Relaxed structures from a DFT study of the ligand transfer F* + Sn(acac)2 → acac* + SnF(acac), which hands acac to a top Al atom (originally bonded to 2 O and 2 F) on amorphous Al2O3 with 7.2 F per nm²

They can include metastable forms and reference structures, such as a clean host or a free molecule. Learned potentials proposed many of the starting structures, and made any amorphous part.

A slab (Al36C5F7H13O55), relaxed in r2SCAN+rVV10 with the first 52 atoms held:
116
Lattice="10.3634 0 0 -0.0736 10.699 0 0 0 30" pbc="T T F"
H 0.559 4.656 6
H 9.607 0.713 6.199
H 5.632 10.403 6.731
O 0.467 5.129 6.829
O 9.748 10.666 6.761
H 9.216 6.821 7.071
O 5.081 10.394 7.52
H 5.85 3.325 7.611
H 1.074 0.032 7.696
O 8.667 6.339 7.703
O 9.895 2.857 7.856
O 7.309 9.059 7.923
O 7.394 1.112 8.008
O 5.21 2.731 8.013
O 2.407 3.369 8.13
Al 9.449 4.684 8.081
Al 1.776 5.05 8.104
O 2.843 6.349 8.106
Al 8.641 10.293 8.097
O 1.708 0.529 8.281
Al 1.059 2.227 8.485
Al 5.694 1.061 8.626
O 7.882 4.029 8.639
O 9.609 8.793 8.656
Al 8.473 2.212 8.85
Al 5.698 9.097 8.78
Al 8.071 7.672 8.858
O 3.776 9.044 9.201
Al 3.864 3.176 9.336
O 0.419 4.942 9.326
O 9.387 0.712 9.424
Al 3.141 7.388 9.432
O 4.031 1.361 9.509
O 6.329 7.542 9.528
Al 2.936 10.63 9.5
O 5.972 10.427 9.972
Al 6.879 4.149 10.114
O 0.801 2.328 10.245
O 5.134 4.168 10.174
Al 10.305 8.272 10.16
O 1.593 7.613 10.329
O 9.011 7.104 10.36
O 7.605 2.534 10.503
O 2.728 4.054 10.619
Al 0.226 0.58 10.739
O 4.096 6.629 10.674
Al 0.954 4.024 10.781
O 1.936 10.629 10.955
O 7.274 5.504 11.122
Al 5.875 6.843 11.183
O 9.971 9.604 11.252
Al 4.009 4.947 11.604
Al 5.927 10.095 11.65
Al 8.89 5.874 11.681
O 10.042 4.482 11.915
Al 1.979 7.354 12.04
Al 8.088 1.85 12.071
O 9.805 1.296 12.222
O 6.365 8.441 12.218
O 2.359 5.763 12.421
O 6.988 0.547 12.538
O 5.282 5.882 12.58
O 4.454 10.559 12.573
O 0.321 7.515 12.715
Al 2.616 10.453 12.684
Al 10.049 9.196 12.946
O 2.788 8.574 13.061
O 2.371 1.544 13.18
O 8.016 3.185 13.191
O 3.695 3.98 13.172
O 8.693 5.899 13.495
Al 0.643 1.318 13.566
O 0.902 10.276 13.602
Al 9.599 4.102 13.792
Al 5.572 0.55 13.913
O 5.468 2.303 13.945
Al 7.056 8.576 13.945
Al 2.417 4.963 14.028
O 8.799 8.621 13.969
Al 3.663 2.463 14.052
Al 5.189 5.951 14.289
Al 10.13 6.802 14.311
O 0.661 5.209 14.384
O 10.306 2.536 14.562
Al 6.886 3.156 14.592
Al 2.831 7.939 14.735
O 3.499 6.295 14.8
O 6.513 7.115 14.775
O 6.483 10.052 14.805
F 4.003 0.793 14.934
O 6.183 4.719 15.051
Al 7.712 5.731 15.079
F 2.71 3.453 15.235
F 1.131 7.717 15.184
O 8.586 4.168 15.391
O 7.462 1.904 15.693
F 9.071 6.703 15.793
F 3.575 8.953 15.792
F 9.255 0.485 16.039
Al 9.168 2.458 15.978
Al 7.456 0.151 16.204
O 7.835 9.354 17.159
O 6.013 0.488 17.271
H 3.403 0.268 17.473
F 9.731 2.678 17.519
H 8.447 7.047 17.924
C 5.27 10.328 17.95
C 7.074 8.686 17.951
C 5.784 9.079 18.299
C 3.985 0.061 18.374
C 7.671 7.46 18.562
H 6.913 6.712 18.795
H 4.06 0.997 18.932
H 5.19 8.426 18.921
H 3.402 10.008 18.97
H 8.147 7.745 19.505
